Relaxed surfaces of Nd3Ni2In2Sn5 (Cmmm)

Miller indices refer to the conventional cell with roughly a = 4.6 Å, b = 27.6 Å, c = 4.5 Å. A slab's termination, or an adsorbate's site, needn't be the most stable one. Unless it was free, the lattice is the bulk crystal's, which may come from another functional.

A (151) slab with N added as an adsorbate (6 In, 1 N, 9 Nd, 6 Ni and 15 Sn atoms), relaxed in RPBE with the first 23 atoms held:
37
Lattice="6.5342 0 0 -1.8012 16.2973 0 0 0 23.1563" pbc="T T F"
Sn 4.758 1.253 7.064
Ni -0.171 3.179 7.118
In 1.7 1.415 7.194
Sn 0.304 5.62 7.244
Sn 4.653 7.58 7.433
Sn 4.794 14.931 7.411
Nd 3.518 4.464 7.497
Sn 0.04 11.708 7.583
In 3.189 11.695 7.562
Nd 1.517 14.668 7.633
Nd 1.563 8.494 7.999
Ni 4.919 9.923 8.419
Ni 3.339 1.527 9.396
Nd 0.061 2.89 9.855
Sn 1.533 5.977 10.052
In 3.244 16.023 10.138
Sn -0.12 16.038 10.182
Sn 1.6 13.024 10.328
Nd 4.867 13.024 10.328
In -0.044 10.025 10.519
Sn 3.321 10.01 10.474
Sn 3.468 3.773 10.604
Nd 4.94 6.86 10.801
Ni 1.663 8.231 11.242
Ni -1.705 15.952 12.219
Nd 3.445 1.488 12.93
Sn 0.251 2.036 13.029
Nd 1.693 11.355 13.044
In 0.066 14.295 13.12
Sn 3.225 14.226 13.153
Sn 4.955 11.182 13.316
Nd 1.979 4.964 13.369
In 3.307 8.411 13.435
Ni 5.083 6.603 13.548
Sn 0.22 8.466 13.517
Sn 5.176 4.171 14.068
N 3.243 3.317 14.224

A (151) slab with N added as an adsorbate (6 In, 1 N, 9 Nd, 6 Ni and 15 Sn atoms), relaxed in RPBE with the first 23 atoms held:
37
Lattice="6.5342 0 0 -1.8012 16.2973 0 0 0 23.1563" pbc="T T F"
Sn 4.758 1.253 7.064
Ni -0.171 3.179 7.118
In 1.7 1.415 7.194
Sn 0.304 5.62 7.244
Sn 4.653 7.58 7.433
Sn 4.794 14.931 7.411
Nd 3.518 4.464 7.497
Sn 0.04 11.708 7.583
In 3.189 11.695 7.562
Nd 1.517 14.668 7.633
Nd 1.563 8.494 7.999
Ni 4.919 9.923 8.419
Ni 3.339 1.527 9.396
Nd 0.061 2.89 9.855
Sn 1.533 5.977 10.052
In 3.244 16.023 10.138
Sn -0.12 16.038 10.182
Sn 1.6 13.024 10.328
Nd 4.867 13.024 10.328
In -0.044 10.025 10.519
Sn 3.321 10.01 10.474
Sn 3.468 3.773 10.604
Nd 4.94 6.86 10.801
Ni 1.631 8.233 11.246
Ni 4.663 16.229 12.236
Nd 3.314 1.282 12.658
N -0.66 12.608 12.726
Nd 1.334 11.504 13.05
Sn 3.012 14.385 13.053
Nd 1.333 5.269 13.161
In -0.097 14.678 13.25
Sn 0.233 2.228 13.251
Sn 4.565 11.1 13.416
Sn 4.546 4.152 13.455
In 3.099 8.142 13.46
Ni 5.092 6.571 13.551
Sn 0.074 8.561 13.581

A (151) slab with N added as an adsorbate (6 In, 1 N, 9 Nd, 6 Ni and 15 Sn atoms), relaxed in RPBE with the first 23 atoms held:
37
Lattice="6.5342 0 0 -1.8012 16.2973 0 0 0 23.1563" pbc="T T F"
Sn 4.758 1.253 7.064
Ni -0.171 3.179 7.118
In 1.7 1.415 7.194
Sn 0.304 5.62 7.244
Sn 4.653 7.58 7.433
Sn 4.794 14.931 7.411
Nd 3.518 4.464 7.497
Sn 0.04 11.708 7.583
In 3.189 11.695 7.562
Nd 1.517 14.668 7.633
Nd 1.563 8.494 7.999
Ni 4.919 9.923 8.419
Ni 3.339 1.527 9.396
Nd 0.061 2.89 9.855
Sn 1.533 5.977 10.052
In 3.244 16.023 10.138
Sn -0.12 16.038 10.182
Sn 1.6 13.024 10.328
Nd 4.867 13.024 10.328
In -0.044 10.025 10.519
Sn 3.321 10.01 10.474
Sn 3.468 3.773 10.604
Nd 4.94 6.86 10.801
Ni 1.632 8.229 11.254
Ni -1.676 15.731 12.224
N 0.653 2.969 12.288
Nd 2.405 1.551 12.698
Nd 1.024 5.091 13.046
Sn 5.681 1.635 13.056
Nd 1.644 11.255 13.052
Sn 3.255 14.033 13.19
In 0.098 14.182 13.229
Sn 4.884 11.147 13.326
In 3.23 8.313 13.439
Sn 4.061 4.231 13.632
Ni 5.046 6.511 13.56
Sn 0.123 8.449 13.561

A (151) slab (6 In, 9 Nd, 6 Ni and 15 Sn atoms), relaxed in RPBE with the first 23 atoms held:
36
Lattice="6.5342 0 0 -1.8012 16.2973 0 0 0 23.1563" pbc="T T F"
Sn 4.758 1.253 7.064
Ni -0.171 3.179 7.118
In 1.7 1.415 7.194
Sn 0.304 5.62 7.244
Sn 4.653 7.58 7.433
Sn 4.794 14.931 7.411
Nd 3.518 4.464 7.497
Sn 0.04 11.708 7.583
In 3.189 11.695 7.562
Nd 1.517 14.668 7.633
Nd 1.563 8.494 7.999
Ni 4.919 9.923 8.419
Ni 3.339 1.527 9.396
Nd 0.061 2.89 9.855
Sn 1.533 5.977 10.052
In 3.244 16.023 10.138
Sn -0.12 16.038 10.182
Sn 1.6 13.024 10.328
Nd 4.867 13.024 10.328
In -0.044 10.025 10.519
Sn 3.321 10.01 10.474
Sn 3.468 3.773 10.604
Nd 4.94 6.86 10.801
Ni 1.663 8.225 11.257
Ni -1.72 16.123 12.237
Nd 3.426 1.251 12.654
Nd 1.693 11.365 13.017
In -0.006 14.34 13.103
Sn 3.139 14.352 13.064
Sn 0.344 2.169 13.224
Nd 1.485 5.284 13.165
Sn 4.952 11.063 13.257
Sn 4.683 4.116 13.412
Ni 5.156 6.555 13.532
In 3.29 8.318 13.477
Sn 0.237 8.475 13.584

A (151) slab (8 In, 12 Nd, 8 Ni and 20 Sn atoms), relaxed in r2SCAN:
48
Lattice="6.427 0 0 -1.7256 16.0362 0 0 0 25.8194" pbc="T T F"
Sn 4.677 1.239 8.401
In 1.666 1.333 8.489
Ni -0.122 3.082 8.456
Sn 4.55 7.448 8.541
Nd 3.38 4.371 8.702
Sn 0.205 5.475 8.72
In 3.188 11.473 8.748
Sn 4.712 14.713 8.651
Sn 0.102 11.432 8.845
Nd 1.514 14.389 8.894
Nd 1.538 8.337 9.142
Ni 4.843 9.694 9.595
Ni 3.267 1.452 10.61
Nd 0.03 2.82 11.14
Sn 1.539 5.911 11.365
Sn -0.068 15.76 11.382
In 3.191 15.752 11.376
Sn 1.597 12.628 11.474
Nd 4.813 12.833 11.516
In -0.04 9.878 11.639
Sn 3.254 9.852 11.575
Sn 3.277 3.626 11.785
Nd 4.827 6.771 11.77
Ni 1.633 8.144 12.46
Ni -1.633 15.881 13.359
Nd 3.326 1.217 14.049
Sn 4.876 4.363 14.034
In 0.04 14.146 14.18
Sn 3.173 14.173 14.245
Nd 1.614 11.192 14.303
Sn 4.83 11.396 14.345
Sn 0.068 8.264 14.437
In 3.236 8.272 14.444
Sn 0.187 2.078 14.455
Nd 1.696 5.168 14.679
Ni 4.886 6.537 15.209
Ni 1.584 14.33 16.225
Nd -1.538 15.688 16.677
Nd 4.913 9.635 16.925
Sn -0.102 12.592 16.974
Sn 1.521 2.514 17.099
Nd 4.773 3.617 17.118
In 3.239 12.552 17.072
Sn 1.715 9.312 17.168
Sn 3.603 0.54 17.279
In 0.06 6.656 17.33
Ni 1.848 4.906 17.363
Sn 3.476 6.749 17.419

A (110) slab (12 In, 18 Nd, 12 Ni and 30 Sn atoms), relaxed in r2SCAN:
72
Lattice="9.0217 0 0 0 14.0667 0 0 0 29.0712" pbc="T T F"
Sn 2.255 13.518 7.785
In 4.573 11.704 7.925
In 8.96 11.704 7.925
Nd 2.255 9.437 8.805
Nd 6.766 9.445 8.825
Sn 0.033 6.886 8.854
Sn 4.477 6.886 8.854
Sn 6.766 3.376 9.508
Sn 2.255 3.458 9.514
Ni 4.527 4.539 9.726
Ni 9.006 4.539 9.726
Nd 0.037 0.911 9.949
Nd 4.474 0.911 9.949
Sn 6.766 12.534 10.122
Sn 2.255 12.306 10.439
Ni 4.574 11.25 10.563
Ni 8.959 11.25 10.563
Sn 0.007 8.799 11.038
Sn 4.504 8.799 11.038
Nd 6.766 6.201 11.327
Nd 2.255 6.238 11.383
In 4.516 3.597 11.983
In 9.017 3.597 11.983
Sn 2.255 1.208 12.217
Sn 6.766 1.197 12.188
In 4.57 12.797 12.567
In 8.962 12.797 12.567
Nd 2.255 10.134 13.098
Nd 6.766 10.155 13.062
Sn 4.521 7.451 13.585
Sn 9.011 7.451 13.585
Ni 4.516 5.036 14.089
Ni 9.017 5.036 14.089
Sn 2.255 3.973 14.175
Sn 6.766 3.966 14.248
Nd 0 1.49 14.536
Nd 4.511 1.49 14.536
Sn 2.255 13.081 14.823
Sn 6.766 13.073 14.897
Ni 0.005 12.011 14.983
Ni 4.506 12.011 14.983
Sn 0.01 9.595 15.486
Sn 4.5 9.595 15.486
Nd 2.255 6.891 16.009
Nd 6.766 6.913 15.973
In 0.059 4.25 16.504
In 4.451 4.25 16.504
Sn 2.255 1.783 16.883
Sn 6.766 1.772 16.854
In 0.005 13.45 17.089
In 4.506 13.45 17.089
Nd 2.255 10.845 17.744
Nd 6.766 10.808 17.688
Sn 4.518 8.248 18.033
Sn 9.015 8.248 18.033
Ni 0.063 5.797 18.509
Ni 4.448 5.797 18.509
Sn 6.766 4.74 18.632
Sn 2.255 4.513 18.949
Nd 4.548 2.069 19.122
Nd 8.985 2.069 19.122
Ni 0.016 12.508 19.345
Ni 4.495 12.508 19.345
Sn 6.766 13.589 19.557
Sn 2.255 13.67 19.563
Nd 2.255 7.601 20.246
Sn 4.544 10.16 20.217
Sn 8.988 10.16 20.217
Nd 6.766 7.609 20.266
In 0.062 5.343 21.146
In 4.449 5.343 21.146
Sn 6.766 3.529 21.286

A (010) slab (2 In, 3 Nd, 2 Ni and 5 Sn atoms), relaxed in r2SCAN with the first 4 atoms held:
12
Lattice="4.5109 0 0 0 4.5781 0 0 0 26.8752" pbc="T T F"
Sn 0 0 11.294
Sn 0 2.289 13.057
Nd 2.255 0 13.943
Ni 0 2.289 15.516
Sn 2.255 0 7.644
In 0 2.289 7.892
Ni 0 0 8.841
Nd 2.255 2.289 10.392
In 0 0 16.622
Sn 2.255 2.289 16.587
Nd 0 2.289 18.995
Sn 2.255 0 19.222

A (100) slab (10 In, 15 Nd, 10 Ni and 25 Sn atoms), relaxed in r2SCAN:
60
Lattice="4.5109 0 0 0 27.7584 0 0 0 24.6762" pbc="T T F"
Sn 0 6.276 7.581
In 0 11.507 7.555
In 0 16.251 7.555
Sn 0 21.482 7.581
Sn 2.255 2.604 7.675
Sn 2.255 13.879 7.662
Sn 2.255 25.154 7.675
Nd 0 0 7.781
Ni 0 3.783 8.023
Nd 2.255 8.807 7.986
Nd 2.255 18.951 7.986
Ni 0 23.975 8.023
Nd 2.255 5.152 9.916
Nd 2.255 22.607 9.916
Sn 2.255 0 9.984
Ni 0 10.306 9.952
Sn 2.255 11.468 10.007
Sn 2.255 16.29 10.007
Ni 0 17.452 9.952
In 0 2.421 10.068
Sn 0 7.792 10.059
Sn 0 19.967 10.059
In 0 25.337 10.068
Nd 0 13.879 10.155
Nd 0 0 12.338
Sn 2.255 2.524 12.338
Ni 0 3.574 12.338
Sn 0 6.033 12.338
Nd 2.255 8.728 12.338
In 0 11.305 12.338
Sn 2.255 13.879 12.338
In 0 16.454 12.338
Nd 2.255 19.03 12.338
Sn 0 21.726 12.338
Ni 0 24.184 12.338
Sn 2.255 25.235 12.338
Nd 0 13.879 14.521
In 0 2.421 14.608
Sn 0 7.792 14.617
Sn 0 19.967 14.617
In 0 25.337 14.608
Sn 2.255 0 14.692
Ni 0 10.306 14.724
Sn 2.255 11.468 14.669
Sn 2.255 16.29 14.669
Ni 0 17.452 14.724
Nd 2.255 5.152 14.76
Nd 2.255 22.607 14.76
Ni 0 3.783 16.653
Nd 2.255 8.807 16.69
Nd 2.255 18.951 16.69
Ni 0 23.975 16.653
Nd 0 0 16.895
Sn 2.255 2.604 17.001
Sn 2.255 13.879 17.014
Sn 2.255 25.154 17.001
Sn 0 6.276 17.095
In 0 11.507 17.122
In 0 16.251 17.122
Sn 0 21.482 17.095
